Relaxed structures: amorphous Ge22Sb10Se39Te29

A learned potential made each cell by melting and quenching, and DFT then relaxed it at 0 K.

A cell of the glass, with its volume free (Ge22Sb10Se39Te29), relaxed in r2SCAN+rVV10:
100
Lattice="14.8294 0 0 0 14.8294 0 0 0 14.8294" pbc="T T T"
Te 13.309 10.527 0.174
Se 12.572 2.691 0.265
Te 14.755 6.36 0.463
Te 5.877 12.352 0.78
Se 7.645 7.382 1.225
Ge 12.774 4.821 1.32
Se 2.709 9.436 1.275
Se 0.537 0.466 1.497
Se 10.673 5.831 1.503
Sb 0.804 11.267 1.588
Se 11.668 14.434 1.667
Te 8.118 0.437 1.931
Se 2.662 3.532 1.979
Ge 1.013 5.213 2.516
Se 9.566 11.2 2.487
Se 4.396 0.891 2.609
Sb 7.052 10.658 2.924
Ge 9.816 13.536 2.869
Sb 13.818 13.676 2.887
Ge 4.871 13.434 2.992
Ge 2.177 0.242 3.189
Se 6.18 4.655 3.419
Te 13.729 4.234 3.654
Te 14.493 9.463 3.683
Se 2.726 12.735 3.673
Ge 3.813 4.602 3.756
Se 2.443 6.556 3.88
Se 9.738 3.294 4.203
Ge 8.684 1.24 4.376
Te 12.504 11.104 4.603
Se 6.438 12.587 4.563
Te 9.522 7.119 4.761
Se 5.72 8.598 5.082
Te 13.531 0.498 5.23
Se 10 14.188 5.155
Te 1.36 1.328 5.419
Ge 6.178 3.563 5.53
Se 6.753 1.271 5.741
Se 3.814 3.461 5.859
Se 2.234 10.07 6.381
Se 14.47 6.924 6.593
Te 9.22 10.376 6.619
Sb 9.895 4.439 6.693
Sb 7.649 7.818 6.743
Sb 11.506 8.476 6.666
Te 13.682 12.591 6.703
Ge 4.261 8.999 6.95
Se 3.932 13.33 7.002
Te 13.12 3.679 7.121
Se 7.23 4.886 7.21
Se 4.01 6.703 7.335
Ge 0.598 8.832 7.643
Te 9.379 1.95 8.364
Te 13.491 10.314 8.483
Se 7.331 13.35 8.568
Ge 5.22 12.235 8.667
Se 1.601 4.626 8.773
Te 10.647 6.803 8.829
Se 5.545 9.864 8.76
Sb 13.524 5.825 8.938
Ge 8.857 11.582 8.929
Se 0.614 14.324 8.879
Ge 2.925 14.245 8.979
Se 3.971 1.563 9.117
Te 12.225 1.846 9.111
Ge 2.849 6.576 9.373
Se 10.963 12.452 9.621
Se 1.398 8.363 9.855
Ge 2.316 2.821 10.234
Se 3.845 12.682 10.548
Te 0.066 1.518 10.684
Se 6.621 3.773 10.681
Se 8.371 10.185 10.795
Ge 8.731 2.685 10.913
Se 4.499 6.523 11.044
Ge 10.518 11.027 11.502
Se 13.825 12.44 11.529
Te 12.081 8.966 11.643
Te 14.237 4.244 11.799
Te 11.759 0.7 11.924
Te 10.109 4.575 12.09
Te 8.528 0.573 12.424
Se 7.443 6.97 12.419
Ge 14.446 10.227 12.506
Te 5.673 0.363 12.646
Ge 5.713 2.937 12.73
Te 3.048 3.548 12.712
Ge 12.138 3.116 12.803
Sb 3.255 7.838 12.937
Se 5.021 9.737 12.985
Te 2.632 0.905 13.485
Te 10.21 12.281 13.717
Te 2.028 12.565 13.726
Sb 12.902 13.277 13.764
Sb 8.749 8.585 14.014
Te 11.284 7.326 14.197
Ge 6.526 6.051 14.403
Ge 3.771 10.954 14.604
Se 6.896 3.727 14.685
Se 4.193 6.308 14.801

A cell of the glass, with its volume free (Ge22Sb10Se39Te29), relaxed in r2SCAN+rVV10:
100
Lattice="14.7768 0 0 0 14.7768 0 0 0 14.7768" pbc="T T T"
Te 2.635 11.845 0.096
Se 0.049 5.716 0.372
Ge 8.834 10.025 0.424
Se 10.529 11.647 0.75
Sb 0.774 9.673 1.049
Te 7.008 1.343 1.253
Te 1.854 3.542 1.36
Te 12.773 8.197 1.45
Se 14.071 11.802 1.514
Te 11.695 14.441 1.74
Se 5.677 4.865 1.954
Se 8.004 8.713 2.189
Ge 12.135 10.59 2.188
Te 13.436 1.765 2.282
Te 10.238 4.968 2.333
Sb 3.287 5.805 2.399
Te 2.802 13.267 2.47
Se 4.233 9.318 2.603
Te 6.969 12.595 2.797
Se 3.235 1.88 2.86
Ge 5.458 2.705 2.869
Se 9.243 1.473 3.223
Ge 6.395 10.1 3.324
Sb 12.873 4.67 3.389
Se 1.066 8.043 4.088
Sb 10.526 13.488 4.225
Sb 14.46 14.611 4.231
Se 11.571 10.999 4.422
Te 1.448 11.787 4.396
Te 8.883 5.281 4.739
Ge 3.274 8.78 4.745
Te 12.284 7.387 4.811
Ge 8.34 2.562 5.039
Te 2.933 4.725 5.045
Se 5.97 2.662 5.198
Te 6.248 13.631 5.228
Se 1.101 1.611 5.512
Se 12.383 3.59 5.689
Te 4.616 6.776 5.771
Te 6.969 9.338 5.755
Se 3.186 10.796 5.989
Ge 14.565 7.976 6.12
Te 12.363 14.575 6.073
Ge 11.124 5.492 6.257
Ge 7.168 11.738 6.724
Se 9.402 1.802 7.027
Te 14.015 10.309 7.13
Se 9.516 11.832 7.295
Se 0.663 6.449 7.638
Ge 1.315 0.948 7.775
Se 6.657 4.35 7.891
Se 2.232 13.564 7.994
Se 5.973 0.776 8.513
Ge 7.753 2.385 8.64
Te 2.789 2.957 8.634
Te 10.363 5.88 8.675
Se 5.798 11.83 8.658
Se 7.178 8.132 8.849
Sb 4.618 8.572 8.947
Se 14.272 1.157 9.235
Te 1.033 10.063 9.273
Ge 9.309 12.881 9.402
Te 12.559 4.444 9.624
Sb 0.305 12.845 9.64
Ge 6.961 13.682 9.573
Se 11.23 14.221 9.645
Se 3.897 6.17 9.734
Sb 13.775 7 9.701
Ge 5.908 5.042 10.056
Ge 0.537 3.262 10.283
Se 9.188 2.638 10.486
Ge 3.734 1.435 10.799
Te 7.736 6.674 11.04
Se 9.203 11.139 11.051
Se 0.995 6.286 11.225
Te 4.165 9.726 11.453
Se 5.409 3.255 11.566
Se 1.833 13.344 11.647
Se 6.323 13.853 11.838
Ge 11.725 14.027 11.983
Ge 6.597 8.994 12.339
Se 1.787 2.304 12.403
Se 13.079 12.121 12.396
Se 12.305 6.911 12.557
Ge 8.196 12.592 12.613
Se 13.097 1.009 12.666
Sb 8.133 2.308 12.864
Ge 14.585 6.946 13.183
Se 0.545 9.243 13.269
Se 9.751 14.236 13.368
Sb 0.068 13.732 13.528
Ge 11.975 9.128 13.644
Te 10.584 3.507 13.664
Te 8.199 5.029 13.744
Se 9.564 8.372 13.746
Ge 3.46 3.496 13.79
Te 3.406 6.276 13.844
Te 4.652 1.163 14.318
Se 7.028 11.365 14.31
Te 5.781 7.446 14.451

A cell of the glass, with its volume free (Ge22Sb10Se39Te29), relaxed in r2SCAN+rVV10:
100
Lattice="14.8917 0 0 0 14.8917 0 0 0 14.8917" pbc="T T T"
Te 11.247 10.952 0.092
Te 8.13 0.581 0.489
Sb 13.95 9.905 0.468
Te 1.599 0.946 0.705
Te 2.126 8.968 0.682
Se 9.262 7.653 0.868
Te 5.526 2.11 1.343
Te 2.464 5.662 1.287
Sb 7.046 9.041 1.285
Te 5.262 11.888 1.345
Se 11.733 0.498 1.987
Ge 10.735 9.179 1.95
Te 2.891 2.921 2.309
Te 14.334 12.06 2.275
Te 12.718 7.632 2.432
Ge 9.576 1.323 2.53
Te 14.036 3.952 2.549
Te 9.312 3.907 2.571
Se 6.335 6.052 2.682
Se 3.33 12.153 3.039
Ge 2.467 9.934 3.087
Ge 4.039 6.331 3.259
Se 9.774 10.876 3.32
Sb 6.664 3.613 3.549
Ge 13.041 1.774 3.557
Se 4.109 8.545 4.131
Te 0.23 10.385 4.291
Se 8.525 0.333 4.432
Se 14.78 0.399 4.438
Te 14.586 5.278 4.94
Sb 11.915 6.325 4.914
Se 9.012 7.61 5.036
Se 6.499 10.874 5.011
Se 11.612 2.682 5.184
Te 3.614 4.694 5.25
Ge 8.679 9.935 5.218
Ge 10.289 0.888 5.983
Se 3.711 13.665 6.203
Se 11.599 13.789 6.166
Se 7.69 4.609 6.417
Te 12.337 8.714 6.387
Ge 13.728 14.816 6.541
Sb 4.655 1.159 6.895
Ge 5.493 5.41 6.924
Se 14.752 8.129 6.908
Sb 7.24 12.409 6.997
Se 9.275 10.768 7.345
Se 14.876 12.947 7.516
Sb 8.837 6.665 7.583
Te 5.569 7.907 7.6
Te 2.049 1.753 7.865
Se 9.51 1.848 7.91
Te 11.254 5.077 7.893
Ge 2.06 14.048 7.859
Se 13.71 1.737 8.018
Se 5.552 11.356 8.63
Te 1.62 5.459 8.813
Te 4.712 3.967 8.866
Se 6.017 0.405 9.023
Ge 11.607 0.779 9.163
Ge 14.598 7.241 9.158
Se 9.291 13.503 9.576
Ge 5.055 13.312 9.832
Te 12.225 6.541 10.082
Se 2.672 13.261 10.071
Ge 5.862 7.265 10.16
Te 7.255 5.038 10.345
Se 0.498 9.078 10.51
Te 11.294 10.183 10.62
Se 11.744 2.675 10.791
Se 7.197 9.066 11.013
Te 13.308 13.985 11.106
Ge 10.954 12.73 11.154
Ge 2.503 5.64 11.258
Se 3.819 7.632 11.317
Sb 3.04 1.599 11.356
Se 0.527 2.198 11.495
Ge 8.184 14.315 11.537
Se 7.989 1.78 11.753
Te 9.49 5.894 11.835
Ge 13.555 9.599 11.884
Se 6.095 13.234 12.01
Se 3.993 10.738 12.378
Se 0.618 6.125 12.615
Te 3.926 3.958 12.662
Ge 11.915 1.91 12.995
Ge 5.985 9.538 12.994
Se 9.766 13.46 13.11
Se 12.666 7.816 13.181
Ge 10.306 8.871 13.209
Se 14.58 11.308 13.201
Se 13.055 14.728 13.508
Ge 9.46 2.117 13.628
Sb 0.625 3.68 13.647
Te 3.539 0.124 13.848
Se 12.909 3.707 14.197
Te 9.049 4.641 14.289
Se 7.511 10.852 14.279
Se 5.644 7.698 14.428
Sb 2.995 11.575 14.592

A cell of the glass, with its volume free (Ge22Sb10Se39Te29), relaxed in r2SCAN+rVV10:
100
Lattice="14.8882 0 0 0 14.8882 0 0 0 14.8882" pbc="T T T"
Ge 13.48 2.936 0.111
Sb 1.282 4.807 0.078
Te 11.592 10.567 0.057
Ge 7.419 0.538 0.427
Ge 9.878 3.347 0.502
Te 2.712 12.313 0.554
Sb 7.349 6.642 0.903
Te 4.402 9.368 0.852
Te 10.344 5.783 1.032
Se 11.665 2.03 1.348
Se 0.526 2.652 1.397
Te 4.401 6.702 1.365
Ge 3.9 0.852 1.479
Se 4.252 3.217 1.5
Te 13.822 14.116 1.664
Se 5.825 14.368 1.841
Se 8.23 2.209 1.859
Te 0.378 9.91 2.349
Ge 12.663 10.257 2.425
Se 8.873 9.614 2.549
Se 10.262 13.605 3.043
Se 7.165 5.706 3.324
Ge 12.421 12.556 3.293
Te 6.926 11.015 3.405
Sb 1.137 12.49 3.465
Se 2.74 0.722 3.578
Ge 3.357 3.04 3.715
Se 12.083 8.413 3.804
Se 1.61 4.573 4.198
Sb 9.593 5.498 4.228
Ge 8.745 12.513 4.547
Ge 9.965 9.139 4.619
Sb 10.933 1.804 4.797
Te 3.392 11.311 4.821
Se 13.264 3.061 4.886
Se 4.01 7.649 5.037
Se 13.828 12.564 5.16
Se 4.859 3.708 5.438
Ge 3.267 5.461 5.68
Se 10.107 11.121 5.921
Se 7.856 14.189 5.993
Te 9.04 3.433 6.105
Se 9.305 7.413 6.088
Se 13.785 6.158 6.201
Sb 3.975 13.597 6.401
Se 0.899 0.708 6.626
Ge 13.662 1.832 6.853
Se 1.009 9.537 6.863
Se 11.678 0.528 6.969
Ge 2.99 8.215 7.128
Te 6.59 8.292 7.34
Te 6.41 12.545 7.335
Ge 14.169 8.089 7.556
Se 12.255 9.439 7.773
Se 2.608 5.978 7.908
Ge 13.055 5.195 8.265
Te 4.431 1.795 8.504
Se 4.472 9.467 8.462
Se 2.819 12.783 8.596
Te 13.527 13.276 8.652
Ge 1.004 14.323 8.67
Se 13.986 3.118 8.84
Se 10.778 5.542 8.772
Te 8.286 9.392 9.265
Te 7.044 1.759 9.351
Te 10.086 12.991 9.396
Sb 11.326 7.928 9.754
Te 14.205 6.879 9.944
Te 7.493 4.403 10.062
Se 1.199 0.839 10.566
Se 0.303 10.237 10.68
Te 10.233 0.437 10.882
Sb 3.75 0.539 10.938
Ge 13.587 11.946 10.863
Se 6.929 12.978 11.127
Te 11.067 11.272 11.321
Ge 7.535 8.389 11.656
Te 5.295 7.129 11.821
Te 3.897 11.082 11.76
Te 1.357 3.915 12.28
Te 3.933 2.979 12.442
Ge 8.215 14.534 12.352
Te 9.493 6.872 12.497
Ge 8.249 4.574 12.558
Se 14.479 13.23 12.691
Te 1.706 7.567 12.905
Se 10.046 3.052 13.009
Se 13.651 1.578 13.077
Ge 0.318 9.774 13.082
Se 6.688 1.293 13.169
Ge 3.927 8.904 13.171
Sb 6.048 11.942 13.335
Te 12.837 8.637 13.442
Se 7.824 9.998 13.374
Sb 12.44 14.351 13.978
Te 2.551 14.865 14.334
Se 6.739 4.492 14.358
Se 13.605 5.236 14.454
Se 8.913 13.73 14.525
Ge 0.113 11.645 14.865

A cell of the glass, with its volume free (Ge22Sb10Se39Te29), relaxed in r2SCAN+rVV10:
100
Lattice="14.8548 0 0 0 14.8548 0 0 0 14.8548" pbc="T T T"
Ge 13.354 11.037 0.153
Ge 14.168 5.907 0.371
Se 9.174 14.006 0.364
Se 2.648 8.708 0.641
Ge 9.641 11.663 0.608
Se 13.371 13.528 0.636
Se 7.761 10.26 0.865
Se 5.904 7.259 1.488
Te 11.931 6.167 1.648
Ge 6.322 4.803 1.898
Se 2.03 13.344 1.947
Ge 5.409 0.756 2.065
Se 14.78 1.66 2.059
Se 8.758 5.25 2.123
Te 1.248 5.753 2.086
Se 14.586 9.923 2.106
Se 10.994 11.206 2.553
Ge 12.382 13.166 2.693
Ge 9.015 14.474 2.674
Te 5.296 12.991 2.806
Te 7.615 1.807 2.998
Se 3.632 2 3.064
Se 12.312 4.07 3.052
Ge 14.699 3.774 3.166
Ge 0.776 11.688 3.171
Se 11.127 0.107 3.656
Sb 1.605 0.399 3.72
Sb 5.469 9.403 3.907
Te 7.795 12.625 4.017
Se 7.966 8.796 4.244
Sb 11.267 8.168 4.335
Se 2.391 10.324 4.3
Sb 4.043 6.91 4.383
Se 14.001 12.87 4.494
Te 6.168 5.221 5.038
Te 13.97 7.862 5.073
Se 0.645 3.83 5.408
Se 10.187 5.993 5.388
Te 4.091 14.023 5.368
Ge 8.015 6.972 5.741
Ge 3.39 11.572 6.09
Te 11.665 2.884 6.347
Se 5.477 10.447 6.324
Te 8.052 1.193 6.488
Te 14.266 1.887 6.551
Te 10.645 9.63 6.708
Te 2.689 7.634 6.797
Se 13.57 6.783 7.325
Te 2.678 0.475 7.619
Te 1.302 11.215 7.66
Te 10.452 0.776 7.859
Te 6.23 2.533 8.032
Sb 12.088 12.337 7.951
Te 7.678 7.451 8.283
Ge 12.321 8.514 8.36
Se 6.197 13.422 8.461
Te 3.022 3.959 8.58
Te 4.116 6.447 8.781
Ge 1.151 13.508 8.82
Sb 9.784 5.626 8.883
Ge 4.949 0.491 9.082
Te 13.592 14.465 9.126
Te 8.611 10.707 9.49
Te 13.451 10.49 9.647
Se 4.708 10.147 9.786
Te 10.143 13.024 9.923
Se 11.213 7.443 10.218
Ge 6.352 11.81 10.204
Te 11.752 3.168 10.314
Se 14.815 5.634 10.298
Se 0.55 1.813 10.671
Ge 1.576 3.949 10.727
Se 8.229 5.017 10.86
Se 2.179 13.121 10.901
Se 4.577 1.166 11.326
Ge 2.306 0.511 11.669
Ge 9.555 3.22 11.72
Se 2.107 8.322 11.666
Te 8.095 1.111 11.833
Sb 12.757 5.3 11.865
Ge 4.09 9.6 12.011
Se 3.013 4.173 12.582
Se 5.658 7.97 12.743
Te 6.541 12.455 12.711
Sb 8.311 9.498 13.251
Se 10.477 11.051 13.353
Se 0.549 11.271 13.504
Te 3.987 11.774 13.511
Ge 1.116 9.029 13.703
Se 9.829 7.351 13.779
Se 13.888 7.821 13.825
Se 1.715 0.431 13.939
Se 10.429 3.722 13.909
Te 14.034 3.566 13.956
Se 6.732 4.42 13.993
Ge 7.642 1.928 14.44
Sb 4.136 6.788 14.545
Se 5.336 0.918 14.58
Ge 8.829 5.369 14.626
Sb 1.935 2.938 14.652

A cell of the glass, with its volume free (Ge22Sb10Se39Te29), relaxed in r2SCAN+rVV10:
100
Lattice="14.6902 0 0 0 14.6902 0 0 0 14.6902" pbc="T T T"
Se 11.378 6.978 0.05
Se 4.278 10.145 0.083
Te 10.884 13.953 0.18
Se 14.667 4.877 0.36
Ge 13.077 8.597 0.629
Te 4.655 14.56 0.614
Ge 12.374 5.023 0.92
Te 7.98 11.294 1.016
Te 8.895 3.968 1.16
Te 0.929 12.473 1.214
Se 2.993 6.832 1.253
Ge 4.211 4.79 1.451
Se 11.841 10.386 1.517
Te 6.837 1.057 1.727
Ge 0.814 6.198 2.116
Se 3.191 2.93 2.529
Sb 4.671 11.071 2.51
Se 14.259 1.609 2.591
Se 14.136 7.999 2.697
Se 6.097 5.023 2.983
Te 1.899 10.638 3.016
Ge 0.551 14.155 3.161
Ge 5.454 2.657 3.313
Se 12.32 4.598 3.278
Te 5.888 8.644 3.322
Ge 9.964 4.828 3.405
Te 9.535 7.357 3.379
Se 10.58 0.944 3.537
Se 0.956 5.036 4.199
Ge 4.092 6.775 4.25
Te 2.885 14.437 4.302
Ge 12.76 1.284 4.387
Se 11.575 12.182 4.757
Se 7.744 13.375 4.911
Ge 10.024 13.968 5.141
Te 13.669 13.594 5.402
Te 8.78 3.675 5.456
Se 9.303 10.026 5.458
Se 5.447 1.981 5.554
Se 2.328 8.452 5.664
Ge 0.596 6.764 5.81
Sb 8.13 7.719 5.81
Se 13.192 7.869 5.977
Se 12.889 2.922 6.118
Sb 3.435 3.586 6.196
Te 5.16 10.633 6.227
Te 1.514 1.084 6.277
Ge 7.653 11.456 6.359
Te 5.315 5.928 6.691
Ge 10.662 2.544 6.919
Se 10.418 0.194 7.309
Se 9.623 6.35 7.544
Se 1.313 5.628 7.764
Te 1.779 11.8 7.773
Se 5.071 14.272 7.946
Sb 3.253 7.43 7.953
Ge 12.94 7.904 8.349
Ge 2.981 0.543 8.596
Se 7.061 2.808 8.711
Se 3.6 2.968 8.696
Sb 4.489 11.846 8.741
Se 7.424 9.068 8.82
Se 11.331 9.561 8.909
Te 12.728 12.718 8.891
Te 8.042 11.618 8.983
Te 13.684 0.616 9.179
Se 10.848 3.278 9.18
Ge 9.533 7.996 9.199
Se 12.759 5.855 9.396
Se 0.229 8.704 9.538
Ge 8.918 2.194 10.054
Sb 0.485 11.434 10.252
Te 9.212 14.271 10.482
Te 5.636 6.178 10.801
Ge 6.412 3.673 10.855
Te 1.628 14.236 11.015
Te 4.924 1.551 11.394
Se 9.681 7.038 11.388
Te 2.903 10.04 11.44
Sb 1.37 3.204 11.51
Sb 14.055 7.133 11.58
Te 1.997 6.03 11.665
Sb 12.604 0.947 11.786
Se 6.801 9.789 11.939
Se 8.436 3.338 12.084
Se 13.532 3.42 12.085
Ge 7.479 7.501 12.155
Te 10.564 10.873 12.238
Te 3.509 12.627 12.38
Se 7.612 13.82 12.443
Se 14.308 14.143 12.984
Te 0.246 9.289 13.603
Ge 9.166 12.467 13.691
Ge 4.121 1.987 13.804
Se 1.801 2.312 13.935
Sb 12.597 11.773 14.078
Se 5.264 4.049 14.16
Ge 6.548 9.651 14.307
Se 7.236 7.342 14.522
Te 11.165 2.961 14.661
